Relaxed structures from a DFT study of an adlayer of SiH on Co(0001)

They can include metastable forms and reference structures, such as a clean host or a free molecule. Learned potentials proposed many of the starting structures, and made any amorphous part.

A slab (Co64H9Si9, net moment 94.2 μB), relaxed in rev-vdW-DF2 with the first 32 atoms held:
82
Lattice="9.913 0 0 -4.9565 8.5849 0 0 0 22.5" pbc="T T F"
Co 0 1.431 6
Co 2.478 1.431 6
Co 4.957 1.431 6
Co 7.435 1.431 6
Co -1.239 3.577 6
Co 1.239 3.577 6
Co 3.717 3.577 6
Co 6.196 3.577 6
Co -2.478 5.723 6
Co 0 5.723 6
Co 2.478 5.723 6
Co 4.957 5.723 6
Co -3.717 7.87 6
Co -1.239 7.87 6
Co 1.239 7.87 6
Co 3.717 7.87 6
Co 1.239 0.715 8.001
Co 3.717 0.715 8.001
Co 6.196 0.715 8.001
Co 8.674 0.715 8.001
Co 0 2.862 8.001
Co 2.478 2.862 8.001
Co 4.957 2.862 8.001
Co 7.435 2.862 8.001
Co -1.239 5.008 8.001
Co 1.239 5.008 8.001
Co 3.717 5.008 8.001
Co 6.196 5.008 8.001
Co -2.478 7.154 8.001
Co 0 7.154 8.001
Co 2.478 7.154 8.001
Co 4.957 7.154 8.001
Co 0.018 1.42 10.02
Co 4.947 1.425 10.015
Co 7.432 1.439 10.013
Co -1.247 3.575 10.013
Co 1.248 3.571 9.984
Co 3.715 3.561 9.999
Co 6.203 3.573 10.025
Co -2.478 5.735 10.015
Co 0.001 5.735 10.001
Co 2.489 5.717 9.967
Co 4.969 5.733 9.999
Co -1.245 7.873 10.044
Co 1.229 7.863 10.001
Co 3.727 7.865 9.984
Co 2.47 1.429 10.079
Co -3.72 7.878 10.079
Co 1.252 5.015 11.936
Co 3.737 4.996 11.947
Co 2.478 7.139 11.936
Co 3.739 0.684 12.047
Co 6.207 0.688 11.97
Co 8.652 0.697 11.952
Co 0.005 2.889 11.952
Co 2.477 2.918 12.001
Co 4.972 2.862 11.989
Co 7.441 2.858 11.996
Co -1.209 5.011 11.97
Co 6.202 4.994 11.989
Co 0.008 7.149 11.97
Co 4.906 7.127 11.999
Co -2.44 7.151 12.047
Co 1.216 0.728 12.24
Si 2.505 5.708 13.641
Si 5.131 1.452 13.726
Si -0.292 1.599 13.712
Si 0.071 4.324 13.667
Si 4.938 4.303 13.689
Si -2.41 5.561 13.726
Si 2.486 8.507 13.667
Si 2.583 1.552 13.786
Si -3.772 7.717 13.785
H 2.498 5.712 15.141
H 5.322 1.511 15.217
H -0.35 1.632 15.21
H 0.13 4.331 15.165
H 4.897 4.329 15.188
H -2.365 5.366 15.217
H 2.51 8.453 15.165
H 2.457 1.778 15.268
H -4.034 7.711 15.267

A slab (Co64H9Si9, net moment 95.9 μB), relaxed in rev-vdW-DF2 with the first 32 atoms held:
82
Lattice="9.913 0 0 -4.9565 8.5849 0 0 0 22.5" pbc="T T F"
Co 0 1.431 6
Co 2.478 1.431 6
Co 4.957 1.431 6
Co 7.435 1.431 6
Co -1.239 3.577 6
Co 1.239 3.577 6
Co 3.717 3.577 6
Co 6.196 3.577 6
Co -2.478 5.723 6
Co 0 5.723 6
Co 2.478 5.723 6
Co 4.957 5.723 6
Co -3.717 7.87 6
Co -1.239 7.87 6
Co 1.239 7.87 6
Co 3.717 7.87 6
Co 1.239 0.715 8.001
Co 3.717 0.715 8.001
Co 6.196 0.715 8.001
Co 8.674 0.715 8.001
Co 0 2.862 8.001
Co 2.478 2.862 8.001
Co 4.957 2.862 8.001
Co 7.435 2.862 8.001
Co -1.239 5.008 8.001
Co 1.239 5.008 8.001
Co 3.717 5.008 8.001
Co 6.196 5.008 8.001
Co -2.478 7.154 8.001
Co 0 7.154 8.001
Co 2.478 7.154 8.001
Co 4.957 7.154 8.001
Co 0.01 1.425 9.976
Co 2.489 1.443 10.011
Co 4.958 1.435 10.005
Co 7.438 1.439 10.004
Co -1.245 3.57 10.004
Co 1.251 3.569 9.998
Co 6.194 3.578 10.037
Co -2.482 5.72 10.005
Co -0.004 5.73 10.016
Co 2.487 5.718 10.012
Co -3.723 7.855 10.011
Co -1.233 7.866 10.019
Co 1.231 7.87 10.016
Co 3.73 7.863 9.998
Co 3.713 3.59 10.072
Co 4.943 5.721 10.072
Co 8.687 0.715 11.948
Co 0.007 2.851 11.948
Co 1.26 0.704 11.958
Co 3.725 0.702 11.984
Co 6.217 0.732 11.981
Co 2.466 2.859 12.007
Co 4.966 2.854 11.999
Co 7.435 2.861 11.965
Co -1.243 4.981 11.981
Co 1.217 4.99 11.957
Co 6.207 5.003 11.999
Co -2.463 7.154 11.984
Co 0.002 7.153 11.991
Co 2.482 7.182 11.957
Co 4.953 7.166 12.007
Co 3.695 5.021 12.205
Si 2.47 0.005 13.689
Si 7.485 0.036 13.673
Si 4.997 1.281 13.742
Si 0.02 1.42 13.65
Si -0.006 4.231 13.673
Si -2.328 5.763 13.742
Si 2.203 5.882 13.704
Si 3.934 3.532 13.955
Si 5.104 5.558 13.955
H 2.942 3.213 15.049
H 4.884 6.577 15.049
H 2.425 0.031 15.188
H 7.542 0.033 15.171
H 5.042 0.986 15.217
H 0.011 1.424 15.151
H 0.025 4.183 15.171
H -2.05 5.872 15.217
H 2.172 5.9 15.204

A slab (Co64H9Si9, net moment 94.2 μB), relaxed in rev-vdW-DF2 with the first 32 atoms held:
82
Lattice="9.913 0 0 -4.9565 8.5849 0 0 0 22.5" pbc="T T F"
Co 0 1.431 6
Co 2.478 1.431 6
Co 4.957 1.431 6
Co 7.435 1.431 6
Co -1.239 3.577 6
Co 1.239 3.577 6
Co 3.717 3.577 6
Co 6.196 3.577 6
Co -2.478 5.723 6
Co 0 5.723 6
Co 2.478 5.723 6
Co 4.957 5.723 6
Co -3.717 7.87 6
Co -1.239 7.87 6
Co 1.239 7.87 6
Co 3.717 7.87 6
Co 1.239 0.715 8.001
Co 3.717 0.715 8.001
Co 6.196 0.715 8.001
Co 8.674 0.715 8.001
Co 0 2.862 8.001
Co 2.478 2.862 8.001
Co 4.957 2.862 8.001
Co 7.435 2.862 8.001
Co -1.239 5.008 8.001
Co 1.239 5.008 8.001
Co 3.717 5.008 8.001
Co 6.196 5.008 8.001
Co -2.478 7.154 8.001
Co 0 7.154 8.001
Co 2.478 7.154 8.001
Co 4.957 7.154 8.001
Co 0.011 1.425 9.967
Co 2.491 1.441 9.999
Co 4.957 1.443 10.015
Co 7.436 1.443 10.001
Co -1.249 3.57 10.001
Co 1.248 3.573 9.984
Co 6.189 3.581 10.045
Co -2.488 5.717 10.015
Co -0.003 5.732 10.013
Co 2.496 5.713 10.02
Co -3.72 7.854 9.999
Co -1.232 7.865 10.024
Co 1.23 7.868 10.013
Co 3.726 7.864 9.984
Co 3.714 3.585 10.079
Co 4.948 5.722 10.079
Co 1.258 0.704 11.948
Co 8.686 0.723 11.937
Co -0.001 2.847 11.937
Co 3.723 0.702 11.989
Co 6.224 0.72 11.97
Co 2.428 2.835 12
Co 4.993 2.859 12.047
Co 7.442 2.857 11.97
Co -1.229 4.98 11.97
Co 1.216 4.99 11.952
Co 6.216 4.977 12.047
Co -2.464 7.156 11.989
Co 0.005 7.151 11.996
Co 2.482 7.183 11.952
Co 4.954 7.211 11.999
Co 3.692 5.022 12.235
Si 0.026 1.416 13.642
Si 2.46 0.011 13.689
Si 7.504 0.034 13.667
Si 5.024 1.269 13.726
Si 0.006 4.215 13.667
Si -2.304 5.746 13.726
Si 2.185 5.892 13.71
Si 3.663 3.429 13.784
Si 5.057 5.845 13.784
H 0.019 1.42 15.142
H 2.418 0.034 15.188
H 7.562 0.039 15.166
H 5.065 1.076 15.217
H 0.029 4.162 15.166
H -2.117 5.808 15.217
H 2.129 5.925 15.208
H 3.405 3.424 15.267
H 4.933 6.072 15.267

A slab (Co64H9Si9, net moment 95.1 μB), relaxed in rev-vdW-DF2 with the first 32 atoms held:
82
Lattice="9.913 0 0 -4.9565 8.5849 0 0 0 22.5" pbc="T T F"
Co 0 1.431 6
Co 2.478 1.431 6
Co 4.957 1.431 6
Co 7.435 1.431 6
Co -1.239 3.577 6
Co 1.239 3.577 6
Co 3.717 3.577 6
Co 6.196 3.577 6
Co -2.478 5.723 6
Co 0 5.723 6
Co 2.478 5.723 6
Co 4.957 5.723 6
Co -3.717 7.87 6
Co -1.239 7.87 6
Co 1.239 7.87 6
Co 3.717 7.87 6
Co 1.239 0.715 8.001
Co 3.717 0.715 8.001
Co 6.196 0.715 8.001
Co 8.674 0.715 8.001
Co 0 2.862 8.001
Co 2.478 2.862 8.001
Co 4.957 2.862 8.001
Co 7.435 2.862 8.001
Co -1.239 5.008 8.001
Co 1.239 5.008 8.001
Co 3.717 5.008 8.001
Co 6.196 5.008 8.001
Co -2.478 7.154 8.001
Co 0 7.154 8.001
Co 2.478 7.154 8.001
Co 4.957 7.154 8.001
Co 2.476 1.407 9.963
Co 4.953 1.433 9.977
Co 7.435 1.441 10.014
Co 0.001 1.459 10.036
Co 3.737 3.591 9.963
Co 6.214 3.574 10.005
Co -2.484 5.727 9.981
Co 2.455 5.709 10.035
Co 4.942 5.74 10.022
Co -3.739 7.874 10.022
Co -1.227 7.855 10.005
Co 1.23 7.864 10.014
Co 3.717 7.87 10.024
Co -1.224 3.567 10.064
Co 1.223 3.586 10.062
Co 0.016 5.715 10.063
Co 2.56 2.815 11.826
Co 6.17 5.005 11.949
Co -2.489 7.177 11.95
Co 1.257 0.722 12.004
Co 3.726 0.699 11.957
Co 6.195 0.715 11.957
Co 8.656 0.72 11.978
Co 4.975 2.863 11.957
Co 7.441 2.862 11.992
Co -1.285 5.034 11.968
Co 3.722 4.99 12.002
Co 0.003 7.148 11.992
Co 2.465 7.166 11.978
Co 4.949 7.159 12.002
Co -0.011 2.868 12.282
Co 1.231 5.013 12.279
Si 7.389 0.026 13.688
Si 4.955 1.432 13.656
Si 1.741 3.282 13.734
Si 5.007 4.261 13.686
Si -2.621 5.805 13.676
Si -2.425 8.556 13.687
Si -0.051 1.176 13.765
Si 2.673 5.892 13.764
Si -0.37 4.513 13.854
H 7.333 0.058 15.188
H 4.93 1.448 15.158
H 2.075 3.092 15.185
H 5.018 4.21 15.186
H -2.743 5.875 15.171
H -2.375 8.574 15.187
H -0.056 1.088 15.264
H 2.744 5.939 15.264
H -0.393 4.529 15.356

A slab (Co64H10Si10, net moment 92.6 μB), relaxed in rev-vdW-DF2 with the first 32 atoms held:
84
Lattice="9.913 0 0 -4.9565 8.5849 0 0 0 22.5" pbc="T T F"
Co 0 1.431 6
Co 2.478 1.431 6
Co 4.957 1.431 6
Co 7.435 1.431 6
Co -1.239 3.577 6
Co 1.239 3.577 6
Co 3.717 3.577 6
Co 6.196 3.577 6
Co -2.478 5.723 6
Co 0 5.723 6
Co 2.478 5.723 6
Co 4.957 5.723 6
Co -3.717 7.87 6
Co -1.239 7.87 6
Co 1.239 7.87 6
Co 3.717 7.87 6
Co 1.239 0.715 8.001
Co 3.717 0.715 8.001
Co 6.196 0.715 8.001
Co 8.674 0.715 8.001
Co 0 2.862 8.001
Co 2.478 2.862 8.001
Co 4.957 2.862 8.001
Co 7.435 2.862 8.001
Co -1.239 5.008 8.001
Co 1.239 5.008 8.001
Co 3.717 5.008 8.001
Co 6.196 5.008 8.001
Co -2.478 7.154 8.001
Co 0 7.154 8.001
Co 2.478 7.154 8.001
Co 4.957 7.154 8.001
Co 2.48 5.722 9.95
Co 0.023 1.417 10.018
Co 4.934 1.417 10.02
Co 7.435 1.442 10.014
Co -1.248 3.571 10.014
Co 1.247 3.566 9.979
Co 3.712 3.565 9.981
Co 6.205 3.572 10.014
Co -2.478 5.75 10.02
Co -0.005 5.734 9.98
Co 4.964 5.734 9.981
Co 1.228 7.868 9.98
Co 3.731 7.868 9.979
Co 2.478 1.418 10.103
Co -3.706 7.876 10.103
Co -1.251 7.877 10.105
Co 1.249 5.011 11.916
Co 3.712 5.011 11.919
Co 2.48 7.144 11.916
Co 6.222 0.699 11.956
Co 8.649 0.697 11.953
Co 0.004 2.892 11.953
Co 2.479 2.928 11.982
Co 4.957 2.89 11.956
Co 7.436 2.861 12.013
Co -1.211 4.993 11.956
Co 6.171 4.993 11.956
Co 0.058 7.121 11.98
Co 4.899 7.12 11.982
Co 1.195 0.741 12.233
Co 3.76 0.74 12.233
Co -2.478 7.105 12.233
Si 2.476 5.724 13.621
Si -0.332 1.622 13.721
Si 5.282 1.616 13.726
Si 0.081 4.334 13.663
Si 4.882 4.335 13.666
Si -2.476 5.349 13.726
Si 2.482 8.494 13.663
Si 2.477 1.669 13.805
Si -1.029 7.748 13.805
Si -3.925 7.752 13.805
H 2.473 5.726 15.121
H -0.433 1.681 15.218
H 5.379 1.671 15.223
H 0.142 4.363 15.162
H 4.826 4.367 15.165
H -2.474 5.237 15.223
H 2.488 8.427 15.162
H 2.476 1.85 15.297
H -4.082 7.662 15.297
H -0.874 7.658 15.298

A slab (Co64H10Si10, net moment 94.3 μB), relaxed in rev-vdW-DF2 with the first 32 atoms held:
84
Lattice="9.913 0 0 -4.9565 8.5849 0 0 0 22.5" pbc="T T F"
Co 0 1.431 6
Co 2.478 1.431 6
Co 4.957 1.431 6
Co 7.435 1.431 6
Co -1.239 3.577 6
Co 1.239 3.577 6
Co 3.717 3.577 6
Co 6.196 3.577 6
Co -2.478 5.723 6
Co 0 5.723 6
Co 2.478 5.723 6
Co 4.957 5.723 6
Co -3.717 7.87 6
Co -1.239 7.87 6
Co 1.239 7.87 6
Co 3.717 7.87 6
Co 1.239 0.715 8.001
Co 3.717 0.715 8.001
Co 6.196 0.715 8.001
Co 8.674 0.715 8.001
Co 0 2.862 8.001
Co 2.478 2.862 8.001
Co 4.957 2.862 8.001
Co 7.435 2.862 8.001
Co -1.239 5.008 8.001
Co 1.239 5.008 8.001
Co 3.717 5.008 8.001
Co 6.196 5.008 8.001
Co -2.478 7.154 8.001
Co 0 7.154 8.001
Co 2.478 7.154 8.001
Co 4.957 7.154 8.001
Co 0.014 1.423 10.004
Co 4.942 1.422 10.006
Co 7.435 1.441 10.009
Co -1.248 3.571 10.009
Co 1.253 3.566 9.986
Co 3.706 3.565 9.989
Co 6.206 3.571 10.01
Co -2.478 5.74 10.006
Co -0.002 5.739 9.987
Co 2.48 5.722 9.955
Co 4.961 5.739 9.989
Co 1.225 7.863 9.987
Co 3.734 7.863 9.986
Co 2.478 1.425 10.106
Co -3.712 7.872 10.107
Co -1.245 7.873 10.108
Co 6.221 0.696 11.944
Co 8.65 0.694 11.943
Co 0.006 2.893 11.943
Co 4.955 2.891 11.949
Co -1.209 4.996 11.944
Co 1.248 5.009 11.924
Co 3.712 5.011 11.927
Co 6.169 4.994 11.948
Co 2.481 7.146 11.924
Co 2.48 2.895 12.023
Co 7.436 2.861 12.014
Co 0.031 7.136 12.023
Co 4.928 7.136 12.023
Co 1.181 0.749 12.175
Co 3.773 0.748 12.175
Co -2.479 7.09 12.176
Si 2.474 5.725 13.629
Si -0.354 1.635 13.708
Si 5.301 1.625 13.71
Si 0.067 4.328 13.662
Si 4.892 4.33 13.664
Si -2.474 5.328 13.711
Si 2.481 8.509 13.662
Si 2.475 1.46 13.884
Si -3.745 7.857 13.885
Si -1.214 7.855 13.886
H 2.47 5.728 15.13
H 5.336 1.648 15.211
H -0.399 1.661 15.208
H 2.474 2.117 15.236
H 0.127 4.357 15.161
H 4.842 4.359 15.163
H -2.476 5.288 15.211
H -4.315 7.53 15.236
H -0.643 7.526 15.236
H 2.487 8.44 15.161

A slab (Co64H10Si10, net moment 92 μB), relaxed in rev-vdW-DF2 with the first 32 atoms held:
84
Lattice="9.913 0 0 -4.9565 8.5849 0 0 0 22.5" pbc="T T F"
Co 0 1.431 6
Co 2.478 1.431 6
Co 4.957 1.431 6
Co 7.435 1.431 6
Co -1.239 3.577 6
Co 1.239 3.577 6
Co 3.717 3.577 6
Co 6.196 3.577 6
Co -2.478 5.723 6
Co 0 5.723 6
Co 2.478 5.723 6
Co 4.957 5.723 6
Co -3.717 7.87 6
Co -1.239 7.87 6
Co 1.239 7.87 6
Co 3.717 7.87 6
Co 1.239 0.715 8.001
Co 3.717 0.715 8.001
Co 6.196 0.715 8.001
Co 8.674 0.715 8.001
Co 0 2.862 8.001
Co 2.478 2.862 8.001
Co 4.957 2.862 8.001
Co 7.435 2.862 8.001
Co -1.239 5.008 8.001
Co 1.239 5.008 8.001
Co 3.717 5.008 8.001
Co 6.196 5.008 8.001
Co -2.478 7.154 8.001
Co 0 7.154 8.001
Co 2.478 7.154 8.001
Co 4.957 7.154 8.001
Co 0.013 1.421 10.014
Co 2.46 1.433 10.029
Co 4.977 1.436 10.044
Co -1.253 3.568 9.986
Co 1.243 3.57 9.961
Co 3.731 3.559 10.002
Co -2.48 5.742 10.01
Co 0.002 5.721 9.955
Co 2.481 5.719 9.956
Co 4.963 5.741 10.003
Co -1.249 7.859 10.019
Co 1.232 7.886 10.021
Co 3.731 7.865 9.994
Co 7.417 1.431 10.057
Co 6.201 3.568 10.057
Co -3.716 7.878 10.109
Co 3.717 0.721 11.934
Co 0.011 2.894 11.926
Co 2.469 2.927 11.95
Co -1.222 5.006 11.933
Co 1.236 5.001 11.905
Co 3.712 5.001 11.933
Co 0.01 7.086 11.929
Co 2.476 7.124 11.924
Co 8.672 0.7 11.962
Co 7.472 2.868 12.04
Co 6.191 5.024 11.979
Co 4.911 7.135 12.048
Co 4.93 2.865 12.079
Co -2.412 7.162 12.147
Co 6.18 0.658 12.248
Co 1.239 0.762 12.243
Si 0.04 4.333 13.64
Si 2.442 5.675 13.628
Si -0.256 1.644 13.712
Si 2.742 1.625 13.714
Si 4.894 4.477 13.716
Si -2.41 5.514 13.718
Si -0.32 8.347 13.708
Si 2.716 8.363 13.72
Si 6.232 2.227 13.81
Si -3.772 7.784 13.812
H 0.093 4.356 15.138
H 2.394 5.647 15.128
H -0.313 1.698 15.21
H 2.77 1.889 15.195
H 4.836 4.63 15.21
H -2.375 5.366 15.213
H -0.316 8.099 15.191
H 2.765 8.313 15.219
H 6.386 2.231 15.309
H -3.924 7.764 15.31

A slab (Co64H10Si10, net moment 92.1 μB), relaxed in rev-vdW-DF2 with the first 32 atoms held:
84
Lattice="9.913 0 0 -4.9565 8.5849 0 0 0 22.5" pbc="T T F"
Co 0 1.431 6
Co 2.478 1.431 6
Co 4.957 1.431 6
Co 7.435 1.431 6
Co -1.239 3.577 6
Co 1.239 3.577 6
Co 3.717 3.577 6
Co 6.196 3.577 6
Co -2.478 5.723 6
Co 0 5.723 6
Co 2.478 5.723 6
Co 4.957 5.723 6
Co -3.717 7.87 6
Co -1.239 7.87 6
Co 1.239 7.87 6
Co 3.717 7.87 6
Co 1.239 0.715 8.001
Co 3.717 0.715 8.001
Co 6.196 0.715 8.001
Co 8.674 0.715 8.001
Co 0 2.862 8.001
Co 2.478 2.862 8.001
Co 4.957 2.862 8.001
Co 7.435 2.862 8.001
Co -1.239 5.008 8.001
Co 1.239 5.008 8.001
Co 3.717 5.008 8.001
Co 6.196 5.008 8.001
Co -2.478 7.154 8.001
Co 0 7.154 8.001
Co 2.478 7.154 8.001
Co 4.957 7.154 8.001
Co 0.015 1.419 10.008
Co 2.464 1.427 10.017
Co 4.973 1.446 10.043
Co -1.252 3.568 9.988
Co 1.239 3.577 9.955
Co 3.729 3.56 10.021
Co -2.481 5.738 10.015
Co -0.003 5.728 9.962
Co 2.477 5.726 9.957
Co 4.96 5.736 9.994
Co -1.247 7.851 10.03
Co 1.231 7.889 10.002
Co 3.736 7.866 10.002
Co 7.431 1.44 10.057
Co 6.187 3.561 10.058
Co -3.711 7.866 10.11
Co 3.722 0.711 11.925
Co 0.009 2.878 11.932
Co 2.427 2.901 11.93
Co -1.206 5.001 11.93
Co 1.233 5.007 11.907
Co 3.691 5.02 11.926
Co 2.471 7.153 11.93
Co 8.687 0.7 11.978
Co 7.46 2.891 12.041
Co 6.183 5.013 11.962
Co 0.05 7.114 11.952
Co 4.919 7.122 12.048
Co 6.187 0.69 12.077
Co 1.278 0.769 12.147
Co 4.902 2.874 12.245
Co -2.437 7.133 12.242
Si 0.058 4.302 13.642
Si 2.417 5.722 13.628
Si -0.15 1.596 13.716
Si 3.359 1.981 13.71
Si 4.884 4.601 13.722
Si -2.422 5.403 13.715
Si -0.945 8.008 13.718
Si 2.605 8.437 13.714
Si 6.281 2.139 13.811
Si -3.818 7.863 13.811
H 0.115 4.326 15.14
H 2.366 5.703 15.128
H -0.255 1.693 15.211
H 3.131 2.126 15.189
H 4.865 4.662 15.221
H -2.403 5.336 15.214
H -0.693 7.884 15.196
H 2.706 8.32 15.208
H 6.358 2.268 15.31
H -3.917 7.744 15.309

A slab (Co64H12Si12, net moment 96.1 μB), relaxed in rev-vdW-DF2 with the first 32 atoms held:
88
Lattice="9.913 0 0 -4.9565 8.5849 0 0 0 22.5" pbc="T T F"
Co 0 1.431 6
Co 2.478 1.431 6
Co 4.957 1.431 6
Co 7.435 1.431 6
Co -1.239 3.577 6
Co 1.239 3.577 6
Co 3.717 3.577 6
Co 6.196 3.577 6
Co -2.478 5.723 6
Co 0 5.723 6
Co 2.478 5.723 6
Co 4.957 5.723 6
Co -3.717 7.87 6
Co -1.239 7.87 6
Co 1.239 7.87 6
Co 3.717 7.87 6
Co 1.239 0.715 8.001
Co 3.717 0.715 8.001
Co 6.196 0.715 8.001
Co 8.674 0.715 8.001
Co 0 2.862 8.001
Co 2.478 2.862 8.001
Co 4.957 2.862 8.001
Co 7.435 2.862 8.001
Co -1.239 5.008 8.001
Co 1.239 5.008 8.001
Co 3.717 5.008 8.001
Co 6.196 5.008 8.001
Co -2.478 7.154 8.001
Co 0 7.154 8.001
Co 2.478 7.154 8.001
Co 4.957 7.154 8.001
Co -0.022 1.42 10.005
Co 2.499 1.445 10.044
Co 4.933 1.444 10.046
Co 7.456 1.42 10.003
Co -1.24 3.594 9.992
Co 1.266 3.562 9.997
Co 3.715 3.552 10.044
Co 6.166 3.562 9.998
Co -2.466 5.716 9.992
Co -0.015 5.715 9.992
Co 2.477 5.748 10.005
Co 4.956 5.747 10.003
Co -3.738 7.858 10.003
Co -1.24 7.902 9.998
Co 1.259 7.857 10.003
Co 3.717 7.87 10.115
Co 1.231 0.708 11.887
Co 6.207 0.709 11.885
Co -0.012 2.873 11.905
Co 7.447 2.874 11.905
Co 1.222 5.012 11.905
Co 3.718 5.019 11.887
Co 6.213 5.011 11.905
Co -2.471 7.138 11.905
Co -0.003 7.137 11.905
Co -1.238 5.007 12.019
Co 3.716 0.678 12.212
Co 8.677 0.753 12.232
Co 2.444 2.881 12.208
Co 4.989 2.882 12.212
Co 2.447 7.132 12.232
Co 4.993 7.133 12.228
Si 0.182 0.101 13.836
Si 7.255 0.103 13.835
Si 2.303 1.332 13.82
Si 5.132 1.329 13.82
Si -1.239 2.474 13.76
Si 0.974 3.73 13.753
Si 6.46 3.729 13.753
Si 3.714 3.778 13.82
Si 3.722 6.231 13.836
Si -3.429 6.272 13.759
Si 0.956 6.274 13.76
Si -1.238 7.565 13.753
H 7.437 0 15.324
H 2.489 1.439 15.308
H 4.944 1.438 15.307
H -1.24 2.373 15.26
H 3.716 3.564 15.308
H 1.052 3.684 15.254
H 6.369 3.678 15.253
H -3.509 6.319 15.26
H 1.042 6.326 15.26
H 3.72 6.44 15.325
H -1.24 7.669 15.253
H 4.957 8.582 15.324

A slab (Co64H12Si12, net moment 96.2 μB), relaxed in rev-vdW-DF2 with the first 32 atoms held:
88
Lattice="9.913 0 0 -4.9565 8.5849 0 0 0 22.5" pbc="T T F"
Co 0 1.431 6
Co 2.478 1.431 6
Co 4.957 1.431 6
Co 7.435 1.431 6
Co -1.239 3.577 6
Co 1.239 3.577 6
Co 3.717 3.577 6
Co 6.196 3.577 6
Co -2.478 5.723 6
Co 0 5.723 6
Co 2.478 5.723 6
Co 4.957 5.723 6
Co -3.717 7.87 6
Co -1.239 7.87 6
Co 1.239 7.87 6
Co 3.717 7.87 6
Co 1.239 0.715 8.001
Co 3.717 0.715 8.001
Co 6.196 0.715 8.001
Co 8.674 0.715 8.001
Co 0 2.862 8.001
Co 2.478 2.862 8.001
Co 4.957 2.862 8.001
Co 7.435 2.862 8.001
Co -1.239 5.008 8.001
Co 1.239 5.008 8.001
Co 3.717 5.008 8.001
Co 6.196 5.008 8.001
Co -2.478 7.154 8.001
Co 0 7.154 8.001
Co 2.478 7.154 8.001
Co 4.957 7.154 8.001
Co -0.022 1.419 10.005
Co 2.499 1.445 10.045
Co 4.933 1.444 10.046
Co 7.456 1.42 10.003
Co -1.24 3.594 9.992
Co 1.266 3.562 9.997
Co 3.715 3.552 10.045
Co 6.166 3.562 9.999
Co -2.466 5.716 9.993
Co -0.015 5.715 9.992
Co 2.477 5.748 10.005
Co 4.956 5.747 10.003
Co -3.739 7.858 10.003
Co -1.241 7.903 9.999
Co 1.259 7.857 10.003
Co 3.717 7.87 10.117
Co 1.23 0.709 11.886
Co 6.207 0.709 11.884
Co -0.012 2.873 11.905
Co 7.447 2.873 11.905
Co 1.223 5.013 11.905
Co 3.719 5.019 11.886
Co 6.212 5.011 11.905
Co -2.473 7.138 11.905
Co -0.003 7.138 11.905
Co -1.238 5.007 12.022
Co 3.716 0.677 12.216
Co 8.677 0.754 12.235
Co 2.444 2.882 12.213
Co 4.989 2.882 12.216
Co 2.446 7.132 12.235
Co 4.994 7.133 12.231
Si 0.183 0.101 13.838
Si 7.255 0.105 13.837
Si 2.301 1.331 13.824
Si 5.134 1.328 13.822
Si -1.239 2.477 13.761
Si 0.971 3.732 13.754
Si 6.463 3.731 13.754
Si 3.715 3.781 13.824
Si 3.722 6.229 13.838
Si -3.427 6.271 13.761
Si 0.952 6.273 13.761
Si -1.238 7.561 13.754
H 2.495 1.442 15.309
H 4.939 1.442 15.308
H -1.24 2.375 15.262
H 3.716 3.557 15.309
H 1.054 3.683 15.256
H 6.37 3.678 15.255
H -3.507 6.319 15.263
H 1.041 6.326 15.262
H 3.719 6.449 15.325
H -1.239 7.669 15.255
H 2.488 8.579 15.324
H 4.949 8.578 15.325

A slab (Co64H12Si12, net moment 96.4 μB), relaxed in rev-vdW-DF2 with the first 32 atoms held:
88
Lattice="9.913 0 0 -4.9565 8.5849 0 0 0 22.5" pbc="T T F"
Co 0 1.431 6
Co 2.478 1.431 6
Co 4.957 1.431 6
Co 7.435 1.431 6
Co -1.239 3.577 6
Co 1.239 3.577 6
Co 3.717 3.577 6
Co 6.196 3.577 6
Co -2.478 5.723 6
Co 0 5.723 6
Co 2.478 5.723 6
Co 4.957 5.723 6
Co -3.717 7.87 6
Co -1.239 7.87 6
Co 1.239 7.87 6
Co 3.717 7.87 6
Co 1.239 0.715 8.001
Co 3.717 0.715 8.001
Co 6.196 0.715 8.001
Co 8.674 0.715 8.001
Co 0 2.862 8.001
Co 2.478 2.862 8.001
Co 4.957 2.862 8.001
Co 7.435 2.862 8.001
Co -1.239 5.008 8.001
Co 1.239 5.008 8.001
Co 3.717 5.008 8.001
Co 6.196 5.008 8.001
Co -2.478 7.154 8.001
Co 0 7.154 8.001
Co 2.478 7.154 8.001
Co 4.957 7.154 8.001
Co -0.001 1.454 9.994
Co 2.478 1.455 9.993
Co 4.956 1.453 9.993
Co 7.434 1.455 9.993
Co -1.244 3.566 10.037
Co 1.244 3.565 10.038
Co 3.712 3.566 10.037
Co 6.2 3.565 10.038
Co -2.478 5.746 9.994
Co 0.001 5.741 9.991
Co 2.479 5.746 9.994
Co 4.957 5.742 9.991
Co -3.72 7.846 10.036
Co -1.236 7.845 10.034
Co 1.236 7.846 10.035
Co 3.72 7.846 10.034
Co 1.243 0.741 11.868
Co 3.718 0.736 11.866
Co 6.2 0.741 11.867
Co 8.675 0.739 11.866
Co -1.24 5.026 11.917
Co 1.249 5.025 11.916
Co 3.717 5.026 11.918
Co 6.201 5.025 11.916
Co 0 2.87 12.063
Co 4.956 2.868 12.062
Co -2.475 7.154 12.086
Co 2.481 7.156 12.085
Co 2.482 2.853 12.245
Co 7.437 2.855 12.245
Co 0.004 7.203 12.233
Co 4.959 7.206 12.233
Si -2.477 4.587 13.694
Si 2.483 4.581 13.695
Si 0.006 5.481 13.684
Si 4.959 5.488 13.686
Si 1.198 1.996 13.887
Si 3.759 1.982 13.889
Si 6.154 1.995 13.887
Si 8.715 1.987 13.889
Si -3.679 8.062 13.88
Si -1.274 8.054 13.884
Si 1.278 8.06 13.881
Si 3.683 8.06 13.884
H -2.474 4.673 15.19
H 2.487 4.667 15.191
H 0.002 5.379 15.18
H 4.955 5.384 15.181
H 1.301 2.352 15.35
H 6.257 2.352 15.349
H -3.767 7.685 15.34
H -1.187 7.669 15.341
H 1.191 7.682 15.339
H 3.77 7.676 15.341
H -1.304 2.349 15.351
H 3.652 2.342 15.351
